Relaxed structures: Pnma LaAsTe(101) on C2/m BaBiO3(010)

2 cells of LaAsTe(101) on 2 of BaBiO3(010), with [010] along [101]; the film is strained by +3.5% and −4.9% in the plane and +0.9% along its normal. The learned potential PET-MAD placed the film on the substrate, for up to three pairs of terminations. DFT then relaxed up to 6 Å on each side of the interface, with the rest of the substrate held and the rest of the film rigid, and the same atoms of each slab alone.

The interface (32 As, 32 Ba, 32 Bi, 32 La, 96 O and 32 Te atoms), relaxed in r2SCAN+rVV10:
256
Lattice="0.0505 8.6554 0 -12.3913 0 0 0 0 64" pbc="T T F"
O -10.957 4.199 6.971
O -4.761 4.199 6.971
O -7.599 4.461 6.973
O -1.403 4.461 6.973
Bi -9.278 4.327 8.056
Bi -3.083 4.327 8.056
Bi -9.249 8.652 8.09
Bi -3.053 8.652 8.09
Ba -6.231 2.465 8.152
Ba -0.035 2.465 8.152
Ba -12.32 6.196 8.157
Ba -6.125 6.196 8.157
O -8.943 2.245 8.44
O -2.747 2.245 8.44
O -9.607 6.408 8.442
O -3.412 6.408 8.442
O -10.836 0.267 9.453
O -4.64 0.267 9.453
O -7.713 8.381 9.456
O -1.517 8.381 9.456
O -10.831 4.05 9.769
O -4.635 4.05 9.769
O -7.698 4.601 9.769
O -1.502 4.601 9.769
Bi -6.199 0.001 11.137
Bi -0.003 0.001 11.137
Ba -9.225 6.464 11.149
Ba -3.029 6.464 11.149
Ba -9.316 2.186 11.151
Ba -3.121 2.186 11.151
O -6.571 2.261 11.185
O -0.375 2.261 11.185
Bi -6.17 4.329 11.218
Bi 0.025 4.329 11.218
O -11.965 6.398 11.184
O -5.77 6.398 11.184
O -10.887 3.981 12.667
O -4.691 3.981 12.667
O -7.649 4.675 12.667
O -1.454 4.675 12.667
O -10.773 0.347 12.76
O -4.577 0.347 12.76
O -7.764 8.308 12.76
O -1.568 8.308 12.76
Bi -9.293 0 14.247
Bi -3.098 0 14.247
O -8.829 2.077 14.247
O -2.634 2.077 14.247
Ba -12.338 2.172 14.247
Ba -6.142 2.172 14.247
Bi -9.268 4.328 14.247
Bi -3.073 4.328 14.247
Ba -6.199 6.483 14.247
Ba -0.003 6.483 14.247
O -9.707 6.579 14.247
O -3.512 6.579 14.247
O -10.773 0.347 15.734
O -4.577 0.347 15.734
O -7.764 8.308 15.734
O -1.568 8.308 15.734
O -10.887 3.981 15.826
O -4.691 3.981 15.826
O -7.649 4.675 15.826
O -1.454 4.675 15.826
Bi -6.196 0 17.313
Bi 0 0 17.313
Ba -9.322 2.155 17.313
Ba -3.126 2.155 17.313
O -6.635 2.251 17.313
O -0.439 2.251 17.313
Bi -6.17 4.328 17.313
Bi 0.025 4.328 17.313
O -11.902 6.404 17.313
O -5.706 6.404 17.313
Ba -9.215 6.5 17.313
Ba -3.019 6.5 17.313
O -10.887 3.981 18.8
O -4.691 3.981 18.8
O -7.649 4.675 18.8
O -1.454 4.675 18.8
O -10.773 0.347 18.893
O -4.577 0.347 18.893
O -7.764 8.308 18.893
O -1.568 8.308 18.893
Bi -9.293 0 20.38
Bi -3.098 0 20.38
O -8.829 2.077 20.38
O -2.634 2.077 20.38
Ba -12.338 2.172 20.38
Ba -6.142 2.172 20.38
Bi -9.268 4.328 20.38
Bi -3.073 4.328 20.38
Ba -6.199 6.483 20.38
Ba -0.003 6.483 20.38
O -9.707 6.579 20.38
O -3.512 6.579 20.38
O -10.773 0.347 21.867
O -4.577 0.347 21.867
O -7.764 8.308 21.867
O -1.568 8.308 21.867
O -10.887 3.981 21.959
O -4.691 3.981 21.959
O -7.649 4.675 21.959
O -1.454 4.675 21.959
Bi -6.196 0 23.446
Bi 0 0 23.446
Ba -9.322 2.155 23.446
Ba -3.126 2.155 23.446
O -6.635 2.251 23.446
O -0.439 2.251 23.446
Bi -6.17 4.328 23.446
Bi 0.025 4.328 23.446
O -11.902 6.404 23.446
O -5.706 6.404 23.446
Ba -9.215 6.5 23.446
Ba -3.019 6.5 23.446
O -10.887 3.981 24.933
O -4.691 3.981 24.933
O -7.649 4.675 24.933
O -1.454 4.675 24.933
O -10.773 0.347 25.026
O -4.577 0.347 25.026
O -7.764 8.308 25.026
O -1.568 8.308 25.026
O -8.816 2.091 26.404
Ba -12.345 2.167 26.412
O -3.451 6.541 26.429
Bi -9.293 0.012 26.484
Bi -9.291 4.296 26.497
Bi -3.09 4.343 26.549
Ba -0.025 6.522 26.457
Bi -3.066 8.634 26.489
O -2.664 2.03 26.621
Ba -6.149 2.073 26.627
O -9.709 6.591 26.593
Ba -6.208 6.588 26.674
O -4.606 0.084 27.894
O -10.801 0.344 27.904
O -10.898 3.821 27.961
O -7.836 8.478 28.034
O -1.469 4.88 28.068
O -1.58 8.301 28.118
O -4.674 4.208 28.373
O -7.833 4.412 28.422
Ba -9.142 2.089 29.275
O -6.369 2.006 29.436
O -6.129 6.534 29.403
Ba -9.321 6.638 29.361
Ba -3.525 1.878 29.529
Bi -0.052 4.396 29.534
Ba -3.346 6.63 29.494
Bi -0.14 0.164 29.581
Bi -6.247 4.332 29.773
O -0.9 2.356 29.991
O -12.023 6.695 30.015
Bi -6.37 8.577 30.262
O -4.423 8.562 30.773
O -9.371 0.086 30.997
O -1.41 8.629 31.315
O -1.42 4.645 31.456
La -0.576 6.665 32.223
La -0.995 2.488 32.264
Te -10.185 4.449 32.251
Te -10.558 0.268 32.544
Te -3.881 2.322 33.62
Te -3.423 6.42 33.814
As -6.844 0.122 34.531
La -9.168 2.44 34.459
La -9.286 6.606 34.49
As -6.853 4.571 34.605
As -1.427 4.94 34.834
As -1.161 0.095 34.943
As -12.256 6.713 35.635
As -11.987 1.841 35.789
La -4.224 0.151 35.959
As -6.699 2.268 36.133
La -4.305 4.404 36.062
As -6.752 6.694 36.141
Te -9.966 0.301 36.724
Te -9.929 4.489 36.89
La -0.605 0.115 38.045
La -0.58 4.442 38.045
Te -2.978 2.285 38.099
Te -2.953 6.613 38.099
Te -6.191 0.127 38.827
Te -6.166 4.455 38.827
La -8.561 2.299 38.883
La -8.536 6.627 38.883
Te -11.58 2.298 40.018
Te -11.555 6.626 40.018
As -2.4 0.081 40.845
As -2.375 4.409 40.845
La -4.798 2.255 40.869
La -4.773 6.583 40.869
As -9.193 0.065 41.306
As -9.167 4.392 41.306
As -7.808 2.359 41.957
As -7.783 6.686 41.957
La -12.201 0.152 42.398
As -2.205 2.322 42.419
La -12.176 4.479 42.398
As -2.18 6.65 42.419
Te -5.427 0.109 43.245
Te -5.402 4.437 43.245
La -8.442 0.115 44.385
Te -10.815 2.285 44.439
La -8.417 4.442 44.385
Te -10.79 6.613 44.439
Te -1.637 0.127 45.167
La -4.007 2.299 45.224
Te -1.611 4.455 45.167
La -3.982 6.627 45.224
Te -7.026 2.298 46.359
Te -7 6.626 46.359
As -10.237 0.081 47.186
La -0.244 2.255 47.21
As -10.212 4.409 47.186
La -0.218 6.583 47.21
As -4.638 0.065 47.647
As -4.613 4.392 47.647
As -3.254 2.359 48.297
As -3.228 6.686 48.297
La -7.647 0.152 48.738
La -7.621 4.479 48.738
As -10.042 2.322 48.76
As -10.016 6.65 48.76
Te -0.873 0.109 49.586
Te -0.847 4.437 49.586
La -3.887 0.115 50.726
La -3.862 4.442 50.726
Te -6.26 2.285 50.78
Te -6.235 6.613 50.78
Te -9.473 0.127 51.508
Te -9.448 4.455 51.508
La -11.843 2.299 51.564
La -11.818 6.627 51.564
Te -2.486 2.283 52.739
Te -2.461 6.611 52.739
As -5.654 0.112 53.565
La -8.113 2.278 53.634
As -5.629 4.44 53.565
La -8.088 6.606 53.634
As -0.158 0.129 53.881
As -0.132 4.456 53.881
As -11.118 2.295 54.569
As -11.093 6.623 54.569
La -3.126 0.132 55.119
As -5.525 2.303 55.079
La -3.101 4.46 55.119
As -5.5 6.631 55.079
Te -8.779 0.115 55.976
Te -8.754 4.443 55.976
La -11.805 0.134 56.675
La -11.78 4.461 56.675
Te -1.719 2.305 57.227
Te -1.694 6.632 57.227

The strained slab of Pnma LaAsTe(101) alone (32 As, 32 La and 32 Te atoms), relaxed in r2SCAN+rVV10:
96
Lattice="0.0505 8.6554 0 -12.3913 0 0 0 0 38.4" pbc="T T F"
Te -10.559 0.147 6.766
Te -10.534 4.474 6.766
La -0.451 2.324 7.256
La -0.425 6.652 7.256
Te -3.458 2.292 8.084
Te -3.432 6.619 8.085
As -6.814 0.131 8.916
La -9.239 2.302 8.941
As -6.789 4.459 8.917
La -9.213 6.63 8.941
As -1.247 0.163 9.395
As -1.222 4.492 9.394
As -12.195 2.3 10.099
As -12.17 6.628 10.099
La -4.217 0.131 10.406
La -4.192 4.458 10.406
As -6.666 2.3 10.491
As -6.641 6.627 10.491
Te -9.833 0.139 11.296
Te -9.808 4.467 11.295
La -0.486 0.122 12.445
La -0.46 4.45 12.445
Te -2.859 2.292 12.499
Te -2.833 6.62 12.499
Te -6.072 0.134 13.227
Te -6.046 4.462 13.227
La -8.442 2.306 13.283
La -8.416 6.634 13.283
Te -11.461 2.305 14.418
Te -11.435 6.633 14.418
As -2.281 0.088 15.245
As -2.255 4.416 15.245
La -4.679 2.262 15.269
La -4.654 6.59 15.269
As -9.073 0.072 15.707
As -9.048 4.4 15.707
As -7.689 2.366 16.357
As -7.663 6.694 16.357
La -12.082 0.159 16.798
As -2.085 2.33 16.819
La -12.056 4.487 16.798
As -2.06 6.658 16.819
Te -5.308 0.117 17.645
Te -5.282 4.444 17.645
La -8.322 0.122 18.785
Te -10.695 2.292 18.839
La -8.297 4.45 18.785
Te -10.67 6.62 18.839
Te -1.517 0.134 19.567
La -3.887 2.306 19.624
Te -1.492 4.462 19.567
La -3.862 6.634 19.624
Te -6.906 2.305 20.759
Te -6.881 6.633 20.759
As -10.117 0.088 21.586
La -0.124 2.262 21.61
As -10.092 4.416 21.586
La -0.099 6.59 21.61
As -4.518 0.072 22.047
As -4.493 4.4 22.047
As -3.134 2.366 22.697
As -3.109 6.694 22.697
La -7.527 0.159 23.139
La -7.502 4.487 23.139
As -9.922 2.33 23.16
As -9.897 6.658 23.16
Te -0.753 0.117 23.986
Te -0.728 4.444 23.986
La -3.768 0.122 25.126
La -3.742 4.45 25.126
Te -6.141 2.292 25.18
Te -6.115 6.62 25.18
Te -9.354 0.134 25.908
Te -9.329 4.462 25.908
La -11.724 2.306 25.965
La -11.699 6.634 25.965
Te -2.367 2.29 27.139
Te -2.341 6.618 27.139
As -5.535 0.119 27.966
La -7.993 2.285 28.034
As -5.509 4.447 27.966
La -7.968 6.613 28.034
As -0.038 0.136 28.281
As -0.013 4.464 28.281
As -10.998 2.303 28.969
As -10.973 6.631 28.969
La -3.006 0.139 29.519
As -5.406 2.311 29.479
La -2.981 4.467 29.519
As -5.38 6.638 29.479
Te -8.659 0.123 30.376
Te -8.634 4.45 30.376
La -11.686 0.141 31.076
La -11.661 4.469 31.076
Te -1.599 2.312 31.628
Te -1.574 6.64 31.628

The interface (32 As, 32 Ba, 32 Bi, 32 La, 96 O and 32 Te atoms), relaxed in r2SCAN+rVV10:
256
Lattice="0.0505 8.6554 0 -12.3913 0 0 0 0 64" pbc="T T F"
O -11.592 4.289 7.033
O -5.396 4.289 7.033
O -7.648 8.6 6.982
O -1.452 8.6 6.982
Bi -9.72 4.323 7.833
Bi -3.524 4.323 7.833
Ba -6.348 6.508 8.018
Ba -0.152 6.508 8.018
Ba -6.519 2.233 8.055
Ba -0.323 2.233 8.055
O -9.689 6.595 8.103
O -3.493 6.595 8.103
Bi -9.296 8.654 8.15
Bi -3.101 8.654 8.15
O -9.333 2.104 8.168
O -3.138 2.104 8.168
O -11.278 0.15 9.002
O -5.083 0.15 9.002
O -7.515 4.588 9.544
O -1.319 4.588 9.544
O -10.59 4.191 9.793
O -4.394 4.191 9.793
O -8.235 8.526 9.913
O -2.039 8.526 9.913
O -6.532 2.278 11.049
O -0.336 2.278 11.049
Bi -6.261 0.001 11.089
Bi -0.066 0.001 11.089
Ba -9.303 2.202 11.11
Ba -3.107 2.202 11.11
Bi -12.348 4.358 11.072
Bi -6.152 4.358 11.072
Ba -9.258 6.36 11.089
Ba -3.062 6.36 11.089
O -11.978 6.435 11.152
O -5.782 6.435 11.152
O -10.887 3.981 12.57
O -4.691 3.981 12.57
O -7.649 4.675 12.57
O -1.454 4.675 12.57
O -10.773 0.347 12.662
O -4.577 0.347 12.662
O -7.764 8.308 12.662
O -1.568 8.308 12.662
Bi -9.293 0 14.149
Bi -3.098 0 14.149
O -8.829 2.077 14.149
O -2.634 2.077 14.149
Ba -12.338 2.172 14.149
Ba -6.142 2.172 14.149
Bi -9.268 4.328 14.149
Bi -3.073 4.328 14.149
Ba -6.199 6.483 14.149
Ba -0.003 6.483 14.149
O -9.707 6.579 14.149
O -3.512 6.579 14.149
O -10.773 0.347 15.636
O -4.577 0.347 15.636
O -7.764 8.308 15.636
O -1.568 8.308 15.636
O -10.887 3.981 15.729
O -4.691 3.981 15.729
O -7.649 4.675 15.729
O -1.454 4.675 15.729
Bi -6.196 0 17.216
Bi 0 0 17.216
Ba -9.322 2.155 17.216
Ba -3.126 2.155 17.216
O -6.635 2.251 17.216
O -0.439 2.251 17.216
Bi -6.17 4.328 17.216
Bi 0.025 4.328 17.216
O -11.902 6.404 17.216
O -5.706 6.404 17.216
Ba -9.215 6.5 17.216
Ba -3.019 6.5 17.216
O -10.887 3.981 18.703
O -4.691 3.981 18.703
O -7.649 4.675 18.703
O -1.454 4.675 18.703
O -10.773 0.347 18.796
O -4.577 0.347 18.796
O -7.764 8.308 18.796
O -1.568 8.308 18.796
Bi -9.293 0 20.283
Bi -3.098 0 20.283
O -8.829 2.077 20.283
O -2.634 2.077 20.283
Ba -12.338 2.172 20.283
Ba -6.142 2.172 20.283
Bi -9.268 4.328 20.283
Bi -3.073 4.328 20.283
Ba -6.199 6.483 20.283
Ba -0.003 6.483 20.283
O -9.707 6.579 20.283
O -3.512 6.579 20.283
O -10.773 0.347 21.77
O -4.577 0.347 21.77
O -7.764 8.308 21.77
O -1.568 8.308 21.77
O -10.887 3.981 21.862
O -4.691 3.981 21.862
O -7.649 4.675 21.862
O -1.454 4.675 21.862
Bi -6.196 0 23.349
Bi 0 0 23.349
Ba -9.322 2.155 23.349
Ba -3.126 2.155 23.349
O -6.635 2.251 23.349
O -0.439 2.251 23.349
Bi -6.17 4.328 23.349
Bi 0.025 4.328 23.349
O -11.902 6.404 23.349
O -5.706 6.404 23.349
Ba -9.215 6.5 23.349
Ba -3.019 6.5 23.349
O -10.887 3.981 24.836
O -4.691 3.981 24.836
O -7.649 4.675 24.836
O -1.454 4.675 24.836
O -10.773 0.347 24.929
O -4.577 0.347 24.929
O -7.764 8.308 24.929
O -1.568 8.308 24.929
O -9.72 6.534 26.338
Ba -6.185 6.508 26.292
Bi -3.087 0.01 26.448
Ba -6.123 2.219 26.365
Bi -9.271 4.309 26.41
Bi -2.971 4.326 26.446
Bi -9.254 8.609 26.392
O -8.885 2.039 26.497
O -2.706 2.086 26.464
Ba -12.328 2.247 26.524
Ba -0.003 6.467 26.462
O -3.419 6.585 26.55
O -1.226 4.466 27.803
O -7.598 4.731 27.772
O -4.736 0.308 27.879
O -7.871 8.276 27.93
O -10.893 0.15 28.033
O -10.578 4.092 28.085
O -1.617 8.434 28.122
O -4.59 4.072 28.2
O -0.246 2.128 29.167
O -12.151 6.488 29.174
Ba -9.479 6.456 29.204
Ba -9.325 2.032 29.289
Bi -6.036 0.008 29.545
Ba -2.961 2.274 29.486
Bi -6.232 4.39 29.473
Ba -2.859 6.339 29.452
Bi 0.038 8.634 29.54
Bi -0.036 4.27 29.72
O -6.694 2.263 29.786
O -5.36 6.64 30.302
O -1.946 4.343 30.513
O -9.584 8.549 30.884
O -4.598 0.719 30.967
O -5.022 4.12 31.508
La -5.814 2.149 32.194
Te -8.589 4.307 32.208
Te -8.28 8.516 32.354
La -5.495 6.069 32.451
Te -2.565 6.562 33.608
Te -2.991 2.387 33.842
La -9.532 2.18 34.434
La -9.64 6.364 34.383
As -12.018 0.039 34.495
As -11.973 4.246 34.547
As -5.308 0.053 34.886
As -5.03 3.821 34.863
As -6.591 2.067 35.623
As -6.83 6.963 35.755
La -2.234 0.02 35.965
La -2.126 4.436 36.025
As -12.051 2.123 36.094
As -12.094 6.527 36.07
Te -8.858 8.493 36.667
Te -8.901 4.321 36.84
La -5.882 0.043 38.013
La -5.857 4.371 38.013
Te -3.484 2.2 38.067
Te -3.458 6.528 38.067
Te -0.296 0.031 38.795
Te -0.271 4.358 38.795
La -10.292 2.186 38.852
La -10.267 6.514 38.852
Te -7.273 2.187 39.987
Te -7.248 6.515 39.987
As -4.087 0.077 40.814
La -1.664 2.23 40.837
As -4.062 4.404 40.814
La -1.639 6.558 40.837
As -9.686 0.093 41.275
As -9.661 4.421 41.275
As -11.045 2.127 41.925
As -11.02 6.454 41.925
La -6.677 0.006 42.366
As -4.257 2.163 42.388
La -6.652 4.334 42.366
As -4.232 6.49 42.388
Te -1.06 0.048 43.214
Te -1.035 4.376 43.214
La -10.437 0.043 44.354
Te -8.038 2.2 44.408
La -10.411 4.371 44.354
Te -8.013 6.528 44.408
Te -4.85 0.031 45.136
Te -4.825 4.358 45.136
La -2.455 2.186 45.192
La -2.43 6.514 45.192
Te -11.828 2.187 46.327
Te -11.803 6.515 46.327
As -8.642 0.077 47.154
La -6.218 2.23 47.178
As -8.616 4.404 47.154
La -6.193 6.558 47.178
As -1.849 0.093 47.616
As -1.824 4.421 47.616
As -3.208 2.127 48.266
As -3.183 6.454 48.266
La -11.232 0.006 48.707
As -8.812 2.163 48.728
La -11.207 4.334 48.707
As -8.786 6.49 48.728
Te -5.615 0.048 49.554
Te -5.59 4.376 49.554
La -2.6 0.043 50.694
Te -0.202 2.2 50.748
La -2.575 4.371 50.694
Te -0.176 6.528 50.748
Te -9.405 0.031 51.476
La -7.01 2.186 51.533
Te -9.38 4.358 51.476
La -6.985 6.514 51.533
Te -3.976 2.202 52.708
Te -3.95 6.53 52.708
As -0.833 0.046 53.534
As -0.808 4.373 53.534
La -10.74 2.207 53.602
La -10.715 6.535 53.602
As -6.33 0.029 53.849
As -6.304 4.357 53.849
As -7.735 2.19 54.538
As -7.71 6.518 54.538
As -0.937 2.182 55.047
As -0.912 6.51 55.047
La -3.361 0.026 55.088
La -3.336 4.353 55.088
Te -10.099 0.042 55.944
Te -10.074 4.37 55.944
La -7.073 0.024 56.644
La -7.048 4.351 56.644
Te -4.743 2.18 57.196
Te -4.718 6.508 57.196
